Relaxed surfaces of TaWHf3Si3N (P-31m)

Miller indices refer to the conventional cell with roughly a = 7.6 Å, c = 5.3 Å. A slab's termination, or an adsorbate's site, needn't be the most stable one. Unless it was free, the lattice is the bulk crystal's, which may come from another functional.

A (10-11) slab (18 Hf, 6 N, 18 Si, 6 Ta and 6 W atoms), relaxed in r2SCAN with the first 18 atoms held:
54
Lattice="7.6474 0 0 3.8237 8.5035 0 0 0 26.8265" pbc="T T F"
Hf 2.918 4.771 11.654
N 3.824 6.831 11.711
Hf 0.906 0.387 11.768
Ta 3.824 1.719 12.403
Si 5.389 3.918 12.418
Si 6.955 7.631 12.705
Hf 9.659 7.669 12.752
W 7.647 5.111 13.095
Si 1.566 2.984 13.17
Hf 4.73 6.447 13.736
N 0 0 13.788
Hf 6.742 2.056 13.84
Si 9.905 5.519 14.406
W 3.824 3.392 14.48
Hf 1.812 0.834 14.824
Si 4.516 0.872 14.871
Si 6.082 4.586 15.158
Ta 7.647 6.784 15.172
N 3.527 3.624 7.481
Hf 2.937 1.636 7.699
Hf 4.634 5.417 7.755
Si 5.344 0.628 8.245
Ta 7.701 6.877 8.32
Si 6.928 4.263 8.465
Hf 9.585 4.344 8.739
Si 5.334 8.066 8.72
W 7.699 1.733 9.01
Hf 4.756 3.071 9.578
N 3.852 5.152 9.643
Hf 10.522 7.266 9.687
Si 2.276 2.197 10.277
W 7.613 8.495 10.337
Hf 5.648 6.022 10.692
Si 8.354 6.018 10.721
Si 6.066 1.212 10.992
Ta 7.636 3.414 11.017
Hf 10.528 8.085 15.81
N 7.619 1.686 15.888
Hf 8.559 3.735 15.879
Ta 3.802 5.108 16.548
Si 5.382 7.303 16.572
Si 3.113 2.478 16.817
Hf 5.852 2.531 17.013
W 7.622 8.5 17.205
Si 9.176 6.439 17.616
Hf 0.873 1.29 17.85
Hf 6.702 5.373 17.887
N 7.691 3.401 18.022
Si 6.016 0.209 18.588
W 3.942 6.756 18.568
Hf 1.891 4.077 18.752
Si 4.526 4.19 19.024
Ta 3.724 1.603 19.219
Si 6.1 7.943 19.27

A (21-32) slab (36 Hf, 12 N, 36 Si, 12 Ta and 12 W atoms), relaxed in r2SCAN:
108
Lattice="9.3236 0 0 -3.2214 15.8745 0 0 0 25.3424" pbc="T T F"
Si 5.87 9.626 7.581
Ta 6.003 12.275 7.638
Si 3.362 12.636 7.732
W 7.917 4.351 7.811
Hf -1.509 7.728 7.817
N 1.487 1.12 7.886
Hf 1.335 3.291 7.875
Si -0.653 12.547 7.932
Si 0.551 5.836 8.177
N -0.067 9.194 8.167
Hf 3.613 1.052 8.25
Hf 8.541 1.217 8.265
Si 5.722 5.536 8.397
Hf 1.333 10.728 8.548
Si 3.222 8.759 8.703
W 1.406 14.033 8.744
Hf -1.784 14.864 8.658
Ta 3.111 6.108 8.779
Si 5.983 0.327 9.217
Ta 6.209 3.005 9.315
Si 3.555 3.502 9.331
W 4.548 10.962 9.334
Hf -1.568 10.215 9.43
Hf 4.563 14.206 9.583
N 9.313 0.027 9.922
Si -0.509 3.302 9.855
N -1.597 7.915 9.881
Hf 0.695 7.978 9.851
Hf 5.434 7.894 9.954
Si 6.573 12.515 10.165
Hf 1.501 1.619 10.397
Hf 7.734 5.709 10.397
Si 2.557 12.33 10.378
Si 0.09 15.489 10.493
W 1.591 4.884 10.558
Ta -0.064 12.836 10.553
W 4.663 1.826 11.157
Si 2.868 7.11 11.206
Ta 3.032 9.79 11.192
Hf 7.781 0.993 11.29
Hf 4.69 5.078 11.304
Si 0.403 10.288 11.296
Si 5.71 10.122 11.521
N 6.197 6.72 11.719
Hf -2.525 14.699 11.739
Hf 2.301 14.635 11.844
N 4.548 14.697 11.773
Si 6.698 3.372 11.912
Hf -1.621 8.358 12.099
Si 2.685 3.185 12.21
Si 0.241 6.388 12.268
Hf 4.534 12.477 12.257
Ta 0.015 3.703 12.378
W -1.609 11.625 12.364
Ta 3.121 0.618 12.965
W 1.523 8.57 12.979
Si 0.451 1.135 13.132
Hf 4.705 7.718 13.085
Si -0.326 13.807 13.074
Hf 1.536 11.837 13.244
Si 5.762 0.948 13.43
Hf 6.938 5.56 13.498
Hf 2.439 5.496 13.604
N 4.691 5.498 13.57
N 3.041 13.475 13.623
Si 3.529 10.073 13.821
Si -0.488 9.907 14.047
Hf 4.548 15.117 14.039
Hf 4.678 3.327 14.053
Ta 6.207 10.405 14.15
Si 6.371 13.085 14.137
W 7.797 2.494 14.185
Si -0.175 4.706 14.849
Ta -0.021 7.359 14.789
W -1.676 15.311 14.784
Hf 1.635 2.702 14.945
Hf 1.505 14.486 14.946
Si 6.681 7.865 14.964
Si 2.665 7.68 15.177
N 3.147 4.293 15.421
Hf 3.804 12.301 15.389
Si 3.646 1.018 15.488
Hf -0.78 12.217 15.491
N 1.512 12.28 15.461
Hf 4.676 5.989 15.759
Hf 1.483 9.98 15.912
Si 8.904 0.818 16.011
Ta 6.251 1.316 16.027
W 4.69 9.233 16.008
Si 6.477 3.994 16.125
W 7.833 6.162 16.599
Si 6.016 11.436 16.64
Ta 6.127 14.087 16.563
Hf 1.699 5.331 16.685
Hf -1.418 9.467 16.794
Si 3.517 14.659 16.945
Hf 3.919 3.103 17.078
Hf -0.477 3.268 17.092
N -0.018 11.001 17.176
Si -0.636 14.359 17.165
Si 0.568 7.648 17.41
Hf 1.801 1.029 17.467
N 1.649 3.201 17.456
Hf 1.424 12.467 17.526
W 1.322 15.844 17.531
Si 5.877 7.559 17.61
Ta 3.235 7.92 17.704
Si 3.369 10.569 17.761

A (31-40) slab (36 Hf, 12 N, 36 Si, 12 Ta and 12 W atoms), relaxed in r2SCAN:
108
Lattice="5.3336 0 0 0 27.5731 0 0 0 28.6973" pbc="T T F"
Si 3.939 2.232 7.559
Hf 3.979 27.127 8.178
Hf 1.326 1.413 8.475
Si 1.367 6.444 8.517
W 2.648 4.225 8.71
Ta 5.32 4.22 8.664
Si 3.971 24.564 9.055
Si 3.956 9.746 9.325
Hf 1.331 25.718 9.402
N 0.009 0.003 9.735
N 2.648 0.001 9.733
Hf 3.986 6.881 9.725
Hf 1.336 8.782 10.178
Hf 4.01 1.783 10.285
Si 1.386 13.862 10.368
Ta 0 11.65 10.466
W 2.664 11.63 10.519
Si 1.399 3.032 10.578
Si 3.923 4.404 10.894
Si 3.819 21.037 10.967
Ta 0.016 23.336 10.998
W 2.677 23.388 11.043
Hf 4.019 26.337 11.142
Hf 1.318 5.686 11.172
Si 3.993 17.106 11.195
Hf 1.331 0.491 11.491
N 5.328 7.445 11.517
N 2.665 7.452 11.487
Hf 4.004 14.34 11.595
Hf 4.005 9.168 12.024
Hf 1.35 16.197 12.038
Si 1.477 21.317 11.966
Si 1.38 25.405 12.018
Ta 0.021 19.101 12.214
W 2.69 19.067 12.284
Si 1.398 10.445 12.355
Si 3.931 11.826 12.701
Si 3.942 0.875 12.811
W 2.671 3.175 12.85
Ta 0.004 3.179 12.856
Hf 3.998 6.182 12.877
Hf 1.328 13.1 13.01
Si 3.954 24.405 13.027
Hf 1.331 7.93 13.283
N 2.673 14.873 13.375
N 5.331 14.864 13.386
Hf 3.997 21.767 13.569
Si 1.394 5.263 13.838
Hf 4.008 16.602 13.893
Hf 1.339 23.502 13.957
Ta 0.001 26.507 14.049
W 2.669 26.507 14.044
Si 1.393 1.249 14.122
Si 1.372 17.862 14.176
Si 3.961 19.255 14.521
Si 3.941 8.295 14.575
Ta 5.332 10.61 14.648
W 2.665 10.611 14.653
Hf 3.995 13.616 14.74
Hf 1.326 20.515 14.804
Si 3.939 4.282 14.859
Hf 1.337 15.35 15.128
N 2.66 22.245 15.322
N 0.002 22.253 15.312
Hf 4.003 1.614 15.414
Si 1.38 12.712 15.67
Hf 4.005 24.018 15.688
Hf 1.335 3.362 15.821
W 2.662 6.369 15.848
Ta 5.33 6.366 15.841
Si 1.391 8.67 15.886
Si 1.403 25.292 15.996
Si 3.936 26.673 16.342
W 2.644 18.051 16.414
Ta 5.313 18.016 16.484
Hf 1.329 0.377 16.673
Si 3.954 11.713 16.68
Si 3.857 15.8 16.732
Hf 3.984 20.921 16.66
Hf 1.329 22.778 17.102
N 0.006 2.1 17.18
N 2.669 2.093 17.21
Hf 4.003 9.054 17.206
Hf 4.016 3.858 17.525
Si 1.34 20.011 17.502
Hf 1.315 10.781 17.555
W 2.657 13.73 17.655
Ta 5.318 13.782 17.699
Si 1.514 16.08 17.731
Si 1.411 5.14 17.803
Si 3.934 6.513 18.119
Ta 0 25.468 18.232
W 2.67 25.487 18.178
Si 3.947 23.255 18.329
Hf 1.324 7.762 18.412
Hf 3.997 0.763 18.519
Hf 1.347 2.664 18.972
N 2.686 9.543 18.964
N 5.324 9.542 18.963
Hf 4.002 11.399 19.295
Si 1.378 27.371 19.372
Si 1.363 12.554 19.642
Ta 0.014 5.324 20.033
W 2.685 5.32 19.987
Si 3.966 3.101 20.181
Hf 4.008 8.132 20.222
Hf 1.354 9.991 20.519
Si 1.394 7.312 21.139
